Relaxed structures from a DFT study of these cases:
- tetrakis(ethylmethylamido)hafnium adsorbed on a full inhibitor layer of pyridine (bound by pyridine → C5H4N* + ½ H2; 4.7 per nm²) on bare Cu(111)
- the reaction Hf(NEtMe)4 → C12H31HfN4* + H* (by C-H scission; Hf(NEtMe)4 = tetrakis(ethylmethylamido)hafnium) at a full inhibitor layer of pyridine (bound by pyridine → C5H4N* + ½ H2; 4.7 per nm²) on bare Cu(111)
- the reaction Hf(NEtMe)4 → Hf(NEtMe)3* + NEtMe* (Hf(NEtMe)4 = tetrakis(ethylmethylamido)hafnium) at a full inhibitor layer of pyridine (bound by pyridine → C5H4N* + ½ H2; 4.7 per nm²) on bare Cu(111)
- the reaction [C5H4N]* + Hf(NEtMe)4 → NEtMe* + [C5H4N]Hf(NEtMe)3* (Hf(NEtMe)4 = tetrakis(ethylmethylamido)hafnium) at a full inhibitor layer of pyridine (bound by pyridine → C5H4N* + ½ H2; 4.7 per nm²) on bare Cu(111)
- tetrakis(ethylmethylamido)hafnium adsorbed on a full inhibitor layer of pyridine (bound by pyridine → C5H4N* + ½ H2; 4.7 per nm²), less one molecule per cell, on bare Cu(111)
- the reaction Hf(NEtMe)4 → C12H31HfN4* + H* (by C-H scission; Hf(NEtMe)4 = tetrakis(ethylmethylamido)hafnium) at a full inhibitor layer of pyridine (bound by pyridine → C5H4N* + ½ H2; 4.7 per nm²), less one molecule per cell, on bare Cu(111)
- the reaction [C5H4N]* + Hf(NEtMe)4 → NEtMe* + [C5H4N]Hf(NEtMe)3* (Hf(NEtMe)4 = tetrakis(ethylmethylamido)hafnium) at a full inhibitor layer of pyridine (bound by pyridine → C5H4N* + ½ H2; 4.7 per nm²), less one molecule per cell, on bare Cu(111)
- the reaction Hf(NEtMe)4 → Hf(NEtMe)3* + NEtMe* (Hf(NEtMe)4 = tetrakis(ethylmethylamido)hafnium) at a full inhibitor layer of pyridine (bound by pyridine → C5H4N* + ½ H2; 4.7 per nm²), less one molecule per cell, on bare Cu(111)

They can include metastable forms and reference structures, such as a clean host or a free molecule. Learned potentials proposed many of the starting structures, and made any amorphous part.

A slab (C47Cu108H60HfN11), relaxed in r2SCAN+rVV10 with the first 54 atoms held:
227
Lattice="13.0813 0 0 -6.5407 11.3288 0 0 0 32.5" pbc="T T F"
Cu 2.907 0 6
Cu 7.267 0 6
Cu 11.628 0 6
Cu 0.727 1.259 6
Cu 5.087 1.259 6
Cu 9.448 1.259 6
Cu -1.454 2.518 6
Cu 2.907 2.518 6
Cu 7.267 2.518 6
Cu 0.727 3.776 6
Cu 5.087 3.776 6
Cu 9.448 3.776 6
Cu -1.454 5.035 6
Cu 2.907 5.035 6
Cu 7.267 5.035 6
Cu -3.634 6.294 6
Cu 0.727 6.294 6
Cu 5.087 6.294 6
Cu -1.454 7.553 6
Cu 2.907 7.553 6
Cu 7.267 7.553 6
Cu -3.634 8.811 6
Cu 0.727 8.811 6
Cu 5.087 8.811 6
Cu -5.814 10.07 6
Cu -1.453 10.07 6
Cu 2.907 10.07 6
Cu 1.454 0 8.056
Cu 5.814 0 8.056
Cu 10.174 0 8.056
Cu -0.727 1.259 8.056
Cu 3.634 1.259 8.056
Cu 7.994 1.259 8.056
Cu 1.454 2.518 8.056
Cu 5.814 2.518 8.056
Cu 10.174 2.518 8.056
Cu -0.727 3.776 8.056
Cu 3.634 3.776 8.056
Cu 7.994 3.776 8.056
Cu -2.907 5.035 8.056
Cu 1.454 5.035 8.056
Cu 5.814 5.035 8.056
Cu -0.727 6.294 8.056
Cu 3.634 6.294 8.056
Cu 7.994 6.294 8.056
Cu -2.907 7.553 8.056
Cu 1.454 7.553 8.056
Cu 5.814 7.553 8.056
Cu -5.087 8.811 8.056
Cu -0.727 8.811 8.056
Cu 3.634 8.811 8.056
Cu -2.907 10.07 8.056
Cu 1.454 10.07 8.056
Cu 5.814 10.07 8.056
Cu 2.174 1.246 10.048
Cu 0.002 0.016 10.099
Cu 8.708 0.008 10.138
Cu 6.544 1.239 10.051
Cu 10.9 1.241 10.14
Cu 4.362 2.488 10.148
Cu 8.742 2.497 10.103
Cu 2.182 3.759 10.138
Cu 6.523 3.775 10.13
Cu 10.899 3.772 10.053
Cu 0.003 5.008 10.106
Cu 4.359 4.999 10.088
Cu 8.712 5.013 10.139
Cu -2.211 6.307 10.113
Cu 2.16 6.276 10.072
Cu 8.702 7.528 10.051
Cu -0.016 7.557 10.101
Cu 4.377 7.553 10.093
Cu -2.171 8.785 10.133
Cu 2.161 8.807 10.072
Cu 6.533 8.786 10.141
Cu -4.393 10.049 10.073
Cu 4.386 10.059 10.103
Cu -2.165 11.307 10.091
Cu -0.007 2.513 10.162
Cu 6.521 6.265 10.152
Cu -0.015 10.051 10.15
Cu 7.295 2.478 12.04
Cu 2.89 7.56 12.037
Cu -3.644 11.27 12.033
Cu 2.926 2.402 12.141
Cu -1.48 5.07 12.058
Cu 2.886 5.091 12.121
Cu 0.698 6.308 12.105
Cu -3.689 8.801 12.061
Cu 2.94 10.043 12.068
Cu -5.806 10.097 12.138
Cu 7.238 0.001 12.201
Cu 11.691 0.034 12.163
Cu 9.412 1.137 12.222
Cu 5.153 1.207 12.155
Cu 0.79 1.271 12.189
Cu -1.464 2.591 12.163
Cu 5.081 3.655 12.224
Cu 9.505 3.774 12.159
Cu 0.697 3.881 12.243
Cu 7.25 4.904 12.216
Cu 5.03 6.26 12.153
Cu 9.416 6.339 12.172
Cu 7.286 7.536 12.168
Cu 5.079 8.722 12.212
Cu 0.812 8.842 12.168
Cu -1.56 9.96 12.201
Cu -1.475 7.491 12.264
C 6.07 0.357 13.847
C 1.822 2.108 13.823
C 10.396 2.932 13.817
C 4.079 5.529 13.781
C 8.09 6.794 13.845
C 5.601 10.691 13.932
C -0.622 7.534 14.028
N 9.761 1.747 14.084
N 1.173 3.287 14.096
N 4.586 4.285 14.063
N 7.661 5.51 14.08
N 0.499 8.316 14.05
N 5.469 9.337 14.073
N -1.322 10.635 14.067
H 3.115 7.25 14.618
H 2.775 0.398 14.703
H -1.716 4.618 14.702
H 7.189 1.905 14.81
C 3.534 6.275 14.84
H -4.27 8.586 14.772
C 2.26 1.33 14.909
C 10.842 3.694 14.909
C 8.5 7.561 14.95
C 6.524 1.066 14.972
H -0.594 1.198 14.991
C 12.392 0.123 15.083
H 2.01 9.256 15.082
C 1.137 8.615 15.186
C 9.591 1.312 15.33
C 0.951 3.685 15.348
C 4.578 3.807 15.309
C 7.666 4.989 15.306
H -2.013 6.484 15.285
C -1.094 7.055 15.263
H 5.562 7.657 15.263
C 5.629 8.739 15.257
C -1.738 10.31 15.288
H 9.118 0.34 15.437
H 4.956 2.801 15.436
H 7.344 3.957 15.391
H -2.421 9.47 15.352
H 0.464 4.647 15.469
C 3.548 5.794 16.137
C 2.012 1.726 16.213
C 10.621 3.274 16.213
C 8.477 7.034 16.233
C 6.133 0.707 16.254
C 5.969 10.844 16.324
C 9.983 2.059 16.434
C 1.337 2.919 16.442
C 4.096 4.54 16.382
C 8.063 5.719 16.419
C -0.428 7.344 16.446
C 0.719 8.135 16.416
C 5.874 9.46 16.414
C -1.301 10.982 16.421
H 3.123 6.383 16.943
H 2.343 1.11 17.044
H -2.133 3.886 17.049
H 6.511 1.253 17.115
H -4.299 7.641 17.081
H 12.687 0.118 17.21
H 1.27 8.389 17.316
H 9.81 1.677 17.433
H 1.13 3.271 17.445
H 4.117 4.112 17.378
H 8.05 5.257 17.399
H -0.812 6.967 17.391
H 6.001 8.939 17.355
H -1.643 10.672 17.401
H 2.943 10.316 17.685
H 5.816 6.593 18.247
H 0.674 10.304 18.345
H 4.365 7.556 18.476
H 1.287 6.48 18.574
H -0.38 4.675 18.687
H 2.092 4.942 18.838
C 3.185 10.303 18.759
H 4.191 9.895 18.867
C 5.082 6.908 18.992
H 9.758 0.024 19.096
C 1.43 5.688 19.313
H 4.544 6.021 19.336
C 0.896 10.112 19.406
H -0.231 8.266 19.454
N 2.223 9.527 19.518
C 0.081 5.035 19.61
H 6.378 8.451 19.75
H -1.17 9.696 19.894
H 0.868 11.1 19.901
C -0.191 9.222 19.984
H -0.597 5.755 20.076
C 5.746 7.636 20.147
H 0.183 4.181 20.282
N 2.086 6.258 20.47
H 6.441 6.949 20.659
H 3.215 4.517 20.92
Hf 2.751 8.125 20.924
H -0.02 9.018 21.046
N 4.793 8.184 21.094
C 2.573 5.267 21.411
H 1.769 4.729 21.93
H 6.131 9.639 21.857
H 3.183 5.745 22.191
C 5.479 8.822 22.201
H 2.537 10.641 22.272
H 6.117 8.11 22.748
N 1.99 8.665 22.73
H 4.766 9.237 22.915
C 2.076 10.069 23.086
H 1.031 6.897 23.24
H 1.079 10.501 23.264
C 1.263 7.864 23.697
H 0.293 8.341 23.92
H 2.68 10.251 23.985
H 2.971 7.135 24.805
C 2.019 7.633 25.003
H 2.23 8.571 25.517
H 1.436 7.007 25.682

A slab (C47Cu108H60HfN11), relaxed in r2SCAN+rVV10 with the first 54 atoms held:
227
Lattice="13.0813 0 0 -6.5407 11.3288 0 0 0 32.5" pbc="T T F"
Cu 2.907 0 6
Cu 7.267 0 6
Cu 11.628 0 6
Cu 0.727 1.259 6
Cu 5.087 1.259 6
Cu 9.448 1.259 6
Cu -1.454 2.518 6
Cu 2.907 2.518 6
Cu 7.267 2.518 6
Cu 0.727 3.776 6
Cu 5.087 3.776 6
Cu 9.448 3.776 6
Cu -1.454 5.035 6
Cu 2.907 5.035 6
Cu 7.267 5.035 6
Cu -3.634 6.294 6
Cu 0.727 6.294 6
Cu 5.087 6.294 6
Cu -1.454 7.553 6
Cu 2.907 7.553 6
Cu 7.267 7.553 6
Cu -3.634 8.811 6
Cu 0.727 8.811 6
Cu 5.087 8.811 6
Cu -5.814 10.07 6
Cu -1.453 10.07 6
Cu 2.907 10.07 6
Cu 1.454 0 8.056
Cu 5.814 0 8.056
Cu 10.174 0 8.056
Cu -0.727 1.259 8.056
Cu 3.634 1.259 8.056
Cu 7.994 1.259 8.056
Cu 1.454 2.518 8.056
Cu 5.814 2.518 8.056
Cu 10.174 2.518 8.056
Cu -0.727 3.776 8.056
Cu 3.634 3.776 8.056
Cu 7.994 3.776 8.056
Cu -2.907 5.035 8.056
Cu 1.454 5.035 8.056
Cu 5.814 5.035 8.056
Cu -0.727 6.294 8.056
Cu 3.634 6.294 8.056
Cu 7.994 6.294 8.056
Cu -2.907 7.553 8.056
Cu 1.454 7.553 8.056
Cu 5.814 7.553 8.056
Cu -5.087 8.811 8.056
Cu -0.727 8.811 8.056
Cu 3.634 8.811 8.056
Cu -2.907 10.07 8.056
Cu 1.454 10.07 8.056
Cu 5.814 10.07 8.056
Cu 2.175 1.246 10.046
Cu 0.003 0.017 10.094
Cu 8.708 0.007 10.138
Cu 6.545 1.238 10.053
Cu 10.9 1.242 10.138
Cu 4.364 2.488 10.148
Cu 8.741 2.498 10.103
Cu 2.182 3.76 10.14
Cu 6.522 3.774 10.133
Cu 10.897 3.774 10.052
Cu 0.003 5.007 10.107
Cu 4.358 4.998 10.093
Cu 8.71 5.013 10.138
Cu -2.213 6.306 10.111
Cu 2.161 6.275 10.074
Cu 8.7 7.528 10.05
Cu -0.016 7.557 10.102
Cu 4.375 7.551 10.094
Cu -2.173 8.786 10.131
Cu 2.16 8.805 10.076
Cu 6.532 8.789 10.138
Cu -4.394 10.049 10.074
Cu 4.385 10.059 10.102
Cu -2.163 11.308 10.092
Cu -0.006 2.514 10.16
Cu 6.517 6.265 10.153
Cu -0.014 10.05 10.153
Cu 7.295 2.478 12.043
Cu 2.888 7.558 12.042
Cu -3.643 11.272 12.031
Cu 2.93 2.403 12.136
Cu -1.48 5.071 12.058
Cu 2.885 5.092 12.129
Cu 0.698 6.306 12.104
Cu -3.692 8.803 12.06
Cu 2.939 10.042 12.07
Cu -5.808 10.105 12.143
Cu 7.241 -0.001 12.204
Cu 11.694 0.038 12.156
Cu 9.415 1.138 12.22
Cu 5.156 1.206 12.157
Cu 0.791 1.276 12.181
Cu -1.463 2.594 12.159
Cu 5.08 3.655 12.232
Cu 9.503 3.776 12.158
Cu 7.248 4.905 12.216
Cu 5.025 6.256 12.164
Cu 9.412 6.34 12.17
Cu 7.28 7.539 12.161
Cu 5.076 8.72 12.204
Cu 0.811 8.838 12.178
Cu -1.561 9.961 12.202
Cu 0.698 3.879 12.251
Cu -1.48 7.492 12.252
C 1.847 2.105 13.816
C 10.395 2.941 13.813
C 4.066 5.521 13.798
C 8.073 6.806 13.842
C 6.077 0.354 13.852
C 5.635 10.689 13.916
C -0.645 7.529 14.02
N 9.768 1.751 14.08
N 1.184 3.273 14.103
N 4.572 4.277 14.076
N 7.659 5.518 14.075
N 0.482 8.298 14.058
N 5.487 9.337 14.056
N -1.321 10.636 14.068
H 2.807 0.387 14.672
H -1.719 4.628 14.696
H 3.146 7.259 14.65
H 7.202 1.894 14.821
H -4.308 8.607 14.769
C 2.277 1.307 14.89
C 10.843 3.702 14.904
C 3.561 6.282 14.869
C 8.474 7.578 14.946
C 6.534 1.057 14.98
H -0.568 1.194 14.979
C 12.398 0.121 15.072
H 1.988 9.221 15.116
C -1.142 7.054 15.247
C 1.107 8.588 15.205
C 5.589 8.743 15.248
C 9.606 1.313 15.326
C 4.583 3.802 15.323
C 7.672 4.996 15.301
H -2.068 6.494 15.252
H 5.518 7.662 15.255
H -2.431 9.477 15.348
C -1.74 10.311 15.288
H 9.141 0.338 15.433
H 4.949 2.792 15.447
C 0.937 3.638 15.361
H 7.363 3.96 15.386
H 0.438 4.593 15.497
C 1.998 1.666 16.199
C 10.63 3.28 16.208
C 3.62 5.817 16.172
C 8.456 7.051 16.229
C 6.143 0.694 16.261
C 5.899 10.848 16.32
C 9.999 2.061 16.43
C 1.3 2.843 16.441
C 4.145 4.55 16.406
C 8.058 5.73 16.414
C -0.494 7.336 16.44
C 0.663 8.114 16.428
C 5.77 9.467 16.414
C -1.298 10.975 16.423
H 2.311 1.029 17.021
H -2.12 3.891 17.042
H 3.255 6.43 16.992
H 6.525 1.234 17.124
H -4.33 7.661 17.078
H 12.573 0.125 17.212
H 1.204 8.36 17.336
H 9.834 1.677 17.429
H 1.045 3.151 17.447
H 4.191 4.127 17.403
H 8.044 5.27 17.394
H -0.899 6.968 17.38
H 5.802 8.95 17.365
H -1.645 10.665 17.402
H 2.348 10.513 17.565
H 3.897 10.078 18.297
H 1.995 4.75 18.406
H 1.131 6.269 18.441
H 6.551 7.307 18.449
C 2.876 10.384 18.523
H 0.355 10.09 18.69
H 5.311 6.168 18.928
H 9.452 0.048 19.004
H -0.387 4.448 19.09
C 1.519 5.474 19.083
C 5.982 6.941 19.318
N 2.21 9.41 19.367
H 6.558 9.555 19.436
C 0.846 9.832 19.642
H -0.053 7.868 19.729
C 0.358 4.8 19.809
H 7.469 5.458 19.85
N 5.171 8.015 19.87
H 3.811 4.358 20.021
N 2.522 6.047 19.956
H 0.846 10.758 20.243
C 6.96 6.31 20.308
C 0.027 8.765 20.348
C 5.945 9.175 20.269
H 0.687 3.936 20.39
Hf 3.192 7.91 20.365
H -0.129 5.5 20.491
H 7.726 7.018 20.627
H -0.983 9.125 20.55
H 5.282 9.993 20.572
C 3.297 5.064 20.692
H 6.62 8.98 21.113
H 6.438 5.955 21.2
H 4.079 5.56 21.287
H 0.479 8.485 21.305
H 2.695 4.48 21.4
H 3.386 10.302 22.072
N 2.953 8.269 22.365
H 2.113 6.441 22.881
C 3.219 9.594 22.891
C 2.518 7.328 23.38
H 4.103 9.638 23.542
H 2.363 9.972 23.471
H 4.441 6.429 23.805
H 1.684 7.764 23.955
C 3.616 6.894 24.349
H 4.017 7.743 24.905
H 3.23 6.175 25.074

A slab (C47Cu108H60HfN11), relaxed in r2SCAN+rVV10 with the first 54 atoms held:
227
Lattice="13.0813 0 0 -6.5407 11.3288 0 0 0 32.5" pbc="T T F"
Cu 2.907 0 6
Cu 7.267 0 6
Cu 11.628 0 6
Cu 0.727 1.259 6
Cu 5.087 1.259 6
Cu 9.448 1.259 6
Cu -1.454 2.518 6
Cu 2.907 2.518 6
Cu 7.267 2.518 6
Cu 0.727 3.776 6
Cu 5.087 3.776 6
Cu 9.448 3.776 6
Cu -1.454 5.035 6
Cu 2.907 5.035 6
Cu 7.267 5.035 6
Cu -3.634 6.294 6
Cu 0.727 6.294 6
Cu 5.087 6.294 6
Cu -1.454 7.553 6
Cu 2.907 7.553 6
Cu 7.267 7.553 6
Cu -3.634 8.811 6
Cu 0.727 8.811 6
Cu 5.087 8.811 6
Cu -5.814 10.07 6
Cu -1.453 10.07 6
Cu 2.907 10.07 6
Cu 1.454 0 8.056
Cu 5.814 0 8.056
Cu 10.174 0 8.056
Cu -0.727 1.259 8.056
Cu 3.634 1.259 8.056
Cu 7.994 1.259 8.056
Cu 1.454 2.518 8.056
Cu 5.814 2.518 8.056
Cu 10.174 2.518 8.056
Cu -0.727 3.776 8.056
Cu 3.634 3.776 8.056
Cu 7.994 3.776 8.056
Cu -2.907 5.035 8.056
Cu 1.454 5.035 8.056
Cu 5.814 5.035 8.056
Cu -0.727 6.294 8.056
Cu 3.634 6.294 8.056
Cu 7.994 6.294 8.056
Cu -2.907 7.553 8.056
Cu 1.454 7.553 8.056
Cu 5.814 7.553 8.056
Cu -5.087 8.811 8.056
Cu -0.727 8.811 8.056
Cu 3.634 8.811 8.056
Cu -2.907 10.07 8.056
Cu 1.454 10.07 8.056
Cu 5.814 10.07 8.056
Cu 6.542 1.229 10.048
Cu -2.171 3.775 10.037
Cu 8.709 7.534 10.049
Cu 2.133 1.232 10.071
Cu 10.879 1.258 10.139
Cu 4.35 2.506 10.134
Cu 8.728 2.497 10.095
Cu 2.169 3.75 10.108
Cu 6.508 3.781 10.125
Cu 0.03 5.012 10.123
Cu 4.369 5.026 10.089
Cu 8.702 5.025 10.102
Cu -2.199 6.309 10.111
Cu 2.189 6.294 10.072
Cu 6.538 6.275 10.124
Cu -0.005 7.533 10.112
Cu 4.368 7.557 10.062
Cu -2.151 8.778 10.14
Cu 2.191 8.829 10.092
Cu 6.536 8.781 10.137
Cu -4.404 10.04 10.081
Cu -0.027 10.065 10.098
Cu -2.181 11.308 10.087
Cu 6.529 11.309 10.136
Cu -0.005 2.501 10.184
Cu 4.323 10.094 10.157
Cu 2.18 11.324 10.225
Cu 7.249 2.48 12.02
Cu 2.92 5.012 12.048
Cu -1.442 5.079 12.036
Cu -3.637 8.781 12.048
Cu -3.663 11.256 12.019
Cu 5.107 1.247 12.108
Cu 2.877 2.382 12.102
Cu 9.486 3.832 12.066
Cu -3.627 6.345 12.14
Cu 0.855 6.293 12.113
Cu 5.085 6.38 12.114
Cu 2.952 7.573 12.066
Cu 0.732 8.82 12.06
Cu 5.062 8.845 12.101
Cu 7.193 0.017 12.214
Cu 11.603 0.062 12.183
Cu -1.513 2.62 12.16
Cu 5.007 3.727 12.246
Cu 7.226 4.891 12.191
Cu 7.323 7.483 12.194
Cu 7.299 9.934 12.206
Cu -1.551 9.96 12.216
Cu 0.686 1.201 12.313
Cu 9.38 1.234 12.293
Cu 0.705 3.815 12.271
Cu -1.424 7.497 12.343
Cu 2.922 10.031 12.629
H 1.282 10.022 13.04
C 5.902 0.478 13.794
C 2.001 2.117 13.846
C 10.287 3.198 13.782
C 8.289 6.605 13.819
C 12.751 0.246 13.879
C 4.856 5.9 13.955
N 0.681 6.714 14.017
N 9.601 2.071 14.149
N 1.229 3.208 14.148
N 4.636 4.559 14.083
N 7.746 5.37 14.07
C -0.62 7.121 14.112
N 6.712 10.317 14.075
N -1.305 10.645 14.078
H -1.781 4.948 14.504
H 6.735 2.256 14.625
H 3.084 0.453 14.659
H -3.925 8.332 14.723
C 3.235 9.911 14.65
C -2.296 4.04 14.792
H 3.788 8.987 14.818
C 2.507 1.336 14.901
C 6.229 1.327 14.859
H -1.065 1.981 14.881
H 2.462 6.151 14.878
C 8.723 7.355 14.919
H 3.898 10.743 14.889
C 12.374 0.976 15.012
H 5.186 7.724 15.029
C 1.445 6.465 15.082
C 4.957 6.67 15.122
H 1.31 10.732 15.246
H 4.262 2.944 15.292
C 4.445 4.007 15.287
C 7.656 4.889 15.303
C 6.796 9.792 15.297
C -1.611 10.314 15.329
C 9.429 1.775 15.439
C 0.96 3.51 15.419
H 7.237 3.897 15.413
C -1.149 7.174 15.409
H 7.139 8.772 15.354
H 1.429 9.005 15.401
H -2.195 7.39 15.533
H -2.152 9.388 15.46
C 1.991 9.936 15.542
H 0.284 4.335 15.582
H 8.891 0.868 15.662
C 10.628 3.722 16.132
C 5.912 0.99 16.163
C 2.285 1.692 16.22
C 8.589 6.878 16.218
C 12.512 0.459 16.286
C 8.054 5.616 16.418
C 4.786 6.098 16.373
C 0.955 6.557 16.374
C 6.46 10.498 16.439
C -1.274 11.112 16.412
C 9.943 2.561 16.463
C 1.494 2.805 16.488
C 4.491 4.742 16.46
C -0.382 6.895 16.531
H -2.045 4.372 16.9
H 2.708 1.102 17.027
H 6.166 1.653 16.979
N 2.26 10.104 16.995
H 12.244 1.061 17.143
H -4.17 7.482 17.062
H 4.218 9.241 17.084
H 1.594 6.308 17.212
H 2.878 8.086 17.209
H 4.886 6.701 17.271
H 4.325 4.247 17.411
H 7.944 5.189 17.407
H 6.574 10.033 17.411
H -1.538 10.8 17.414
H 9.827 2.238 17.491
H 1.265 3.113 17.502
H -0.833 6.933 17.518
C 3.203 9.098 17.474
H 6.908 3.08 18.161
H 4.834 10.929 18.468
H 0.835 7.989 18.596
H 3.286 9.114 18.58
H 4.91 1.514 18.814
Hf 1.76 10.972 18.789
H 8.436 2.682 18.934
C 7.352 2.618 19.066
N 6.99 1.211 19.166
H 11.958 0.907 19.488
C 5.598 1.025 19.527
C 4.794 11.324 19.484
H -1.184 11.29 19.554
C 0.713 8.147 19.666
N 9.957 0.345 19.777
H -0.304 7.828 19.942
N 0.927 9.541 19.977
H 6.441 10.072 20.125
H 7.404 4.481 20.152
H 1.413 7.474 20.184
C 6.959 3.489 20.259
H 5.879 3.622 20.331
H 4.842 9.369 20.423
C 5.417 10.299 20.431
H 5.365 1.432 20.52
C 9.841 1.107 21.008
H 10.446 2.026 20.962
H 8.804 1.4 21.174
H 7.311 3.06 21.199
C 0.708 9.853 21.382
H 5.454 10.662 21.459
H 0.707 10.943 21.498
H -0.298 9.514 21.681
H 10.169 0.548 21.894
H 2.747 9.58 22.037
H 1.724 8.167 22.323
C 1.745 9.258 22.331
H 1.563 9.585 23.356

A slab (C47Cu108H60HfN11), relaxed in r2SCAN+rVV10 with the first 54 atoms held:
227
Lattice="13.0813 0 0 -6.5407 11.3288 0 0 0 32.5" pbc="T T F"
Cu 2.907 0 6
Cu 7.267 0 6
Cu 11.628 0 6
Cu 0.727 1.259 6
Cu 5.087 1.259 6
Cu 9.448 1.259 6
Cu -1.454 2.518 6
Cu 2.907 2.518 6
Cu 7.267 2.518 6
Cu 0.727 3.776 6
Cu 5.087 3.776 6
Cu 9.448 3.776 6
Cu -1.454 5.035 6
Cu 2.907 5.035 6
Cu 7.267 5.035 6
Cu -3.634 6.294 6
Cu 0.727 6.294 6
Cu 5.087 6.294 6
Cu -1.454 7.553 6
Cu 2.907 7.553 6
Cu 7.267 7.553 6
Cu -3.634 8.811 6
Cu 0.727 8.811 6
Cu 5.087 8.811 6
Cu -5.814 10.07 6
Cu -1.453 10.07 6
Cu 2.907 10.07 6
Cu 1.454 0 8.056
Cu 5.814 0 8.056
Cu 10.174 0 8.056
Cu -0.727 1.259 8.056
Cu 3.634 1.259 8.056
Cu 7.994 1.259 8.056
Cu 1.454 2.518 8.056
Cu 5.814 2.518 8.056
Cu 10.174 2.518 8.056
Cu -0.727 3.776 8.056
Cu 3.634 3.776 8.056
Cu 7.994 3.776 8.056
Cu -2.907 5.035 8.056
Cu 1.454 5.035 8.056
Cu 5.814 5.035 8.056
Cu -0.727 6.294 8.056
Cu 3.634 6.294 8.056
Cu 7.994 6.294 8.056
Cu -2.907 7.553 8.056
Cu 1.454 7.553 8.056
Cu 5.814 7.553 8.056
Cu -5.087 8.811 8.056
Cu -0.727 8.811 8.056
Cu 3.634 8.811 8.056
Cu -2.907 10.07 8.056
Cu 1.454 10.07 8.056
Cu 5.814 10.07 8.056
Cu 6.539 1.225 10.047
Cu -2.172 3.771 10.035
Cu 8.707 7.529 10.047
Cu 2.132 1.226 10.071
Cu 10.877 1.253 10.134
Cu 4.347 2.501 10.131
Cu 8.726 2.492 10.091
Cu 2.167 3.743 10.103
Cu 6.505 3.774 10.119
Cu 0.03 5.007 10.117
Cu 4.368 5.02 10.086
Cu 8.7 5.02 10.097
Cu -2.2 6.304 10.107
Cu 2.186 6.288 10.068
Cu 6.536 6.268 10.119
Cu -0.009 7.529 10.107
Cu 4.368 7.55 10.059
Cu -2.154 8.772 10.133
Cu 2.19 8.825 10.087
Cu 6.536 8.775 10.132
Cu -4.406 10.034 10.08
Cu -0.029 10.061 10.095
Cu -2.184 11.304 10.085
Cu 6.529 11.302 10.132
Cu -0.007 2.495 10.175
Cu 4.319 10.09 10.152
Cu 2.177 11.32 10.218
Cu 7.248 2.474 12.019
Cu 2.918 5.008 12.044
Cu -1.444 5.074 12.034
Cu -3.638 8.772 12.044
Cu -3.665 11.248 12.023
Cu 5.106 1.241 12.105
Cu 2.878 2.375 12.1
Cu 9.483 3.825 12.058
Cu -3.629 6.336 12.134
Cu 0.851 6.292 12.108
Cu 5.081 6.375 12.115
Cu 2.95 7.569 12.059
Cu 0.731 8.816 12.053
Cu 5.062 8.839 12.092
Cu 7.19 0.013 12.209
Cu 11.609 0.057 12.177
Cu 11.566 2.615 12.154
Cu 5.005 3.721 12.246
Cu 7.22 4.883 12.183
Cu 7.322 7.471 12.188
Cu 7.298 9.921 12.21
Cu -1.553 9.95 12.207
Cu 0.687 1.198 12.3
Cu 9.38 1.226 12.287
Cu 0.701 3.814 12.254
Cu -1.429 7.49 12.343
Cu 2.924 10.028 12.611
H 1.285 10.021 13.026
C 5.89 0.466 13.793
C 1.994 2.126 13.841
C 10.273 3.196 13.775
C 8.289 6.582 13.812
C 12.762 0.246 13.869
C 4.861 5.891 13.959
N 0.679 6.721 14.012
N 9.592 2.066 14.143
N 1.216 3.218 14.124
N 4.646 4.55 14.088
N 7.744 5.348 14.062
C -0.626 7.117 14.116
N 6.74 10.325 14.077
N -1.326 10.636 14.069
H -1.798 4.948 14.495
H 6.751 2.221 14.643
C 3.242 9.897 14.631
H 3.072 0.475 14.689
H -3.934 8.31 14.719
C -2.309 4.038 14.784
H 3.788 8.968 14.794
C 6.23 1.299 14.868
C 2.49 1.36 14.912
H -1.08 1.977 14.856
H 2.471 6.175 14.859
C 8.716 7.333 14.914
H 3.911 10.722 14.875
C 12.372 0.978 14.996
H 5.194 7.717 15.032
C 1.453 6.478 15.072
C 4.965 6.663 15.125
H 1.32 10.725 15.228
H 4.276 2.936 15.301
C 4.457 3.999 15.293
C 7.655 4.866 15.294
C 6.833 9.813 15.303
C -1.643 10.301 15.316
C 9.427 1.769 15.434
C 0.936 3.538 15.388
H 7.237 3.873 15.403
C -1.145 7.163 15.417
H 7.198 8.801 15.371
H 1.433 8.998 15.383
H -2.197 9.381 15.437
H 0.257 4.363 15.53
C 1.999 9.926 15.524
H -2.192 7.373 15.552
H 8.894 0.859 15.659
C 10.623 3.718 16.124
C 5.905 0.956 16.169
C 2.256 1.734 16.224
C 8.582 6.855 16.213
C 12.509 0.471 16.273
C 8.051 5.591 16.411
C 4.795 6.093 16.377
C 0.971 6.564 16.366
C 6.479 10.521 16.438
C -1.302 11.087 16.406
C 9.941 2.556 16.456
C 1.464 2.85 16.47
C 4.501 4.735 16.466
C -0.368 6.889 16.533
H -2.048 4.367 16.892
H 2.673 1.156 17.042
H 6.17 1.608 16.99
N 2.268 10.092 16.977
H 12.226 1.077 17.123
H -4.184 7.461 17.059
H 4.235 9.247 17.057
H 1.618 6.321 17.199
H 2.908 8.077 17.186
H 4.892 6.696 17.274
H 4.334 4.244 17.417
H 7.943 5.162 17.4
H 6.6 10.067 17.415
H -1.577 10.773 17.405
H 9.832 2.231 17.485
H 1.226 3.172 17.477
H -0.811 6.922 17.524
C 3.223 9.093 17.451
H 6.87 3.056 18.166
H 4.842 10.951 18.435
H 0.898 7.956 18.587
H 3.311 9.109 18.556
H 4.905 1.47 18.813
Hf 1.769 10.954 18.771
H 8.415 2.67 18.907
C 7.335 2.594 19.06
N 6.988 1.183 19.156
C 11.345 0.011 19.452
H 11.952 0.934 19.455
C 5.599 0.982 19.521
H -1.175 11.244 19.538
C 0.768 8.116 19.655
N 9.965 0.332 19.76
H -0.245 7.775 19.927
N 0.949 9.515 19.96
H 7.37 4.456 20.149
H 6.481 10.114 20.074
H 1.478 7.46 20.18
C 6.955 3.453 20.266
H 5.874 3.556 20.37
H 4.897 9.38 20.374
C 5.454 10.32 20.388
H 5.363 1.378 20.517
H 10.411 2.038 20.928
C 9.842 1.096 20.988
H 8.799 1.352 21.173
H 7.345 3.031 21.194
C 0.721 9.83 21.363
H 5.492 10.674 21.419
H 0.698 10.92 21.474
H -0.279 9.473 21.66
H 10.207 0.555 21.872
H 2.762 9.601 22.031
H 1.766 8.167 22.312
C 1.766 9.258 22.318
H 1.569 9.581 23.343
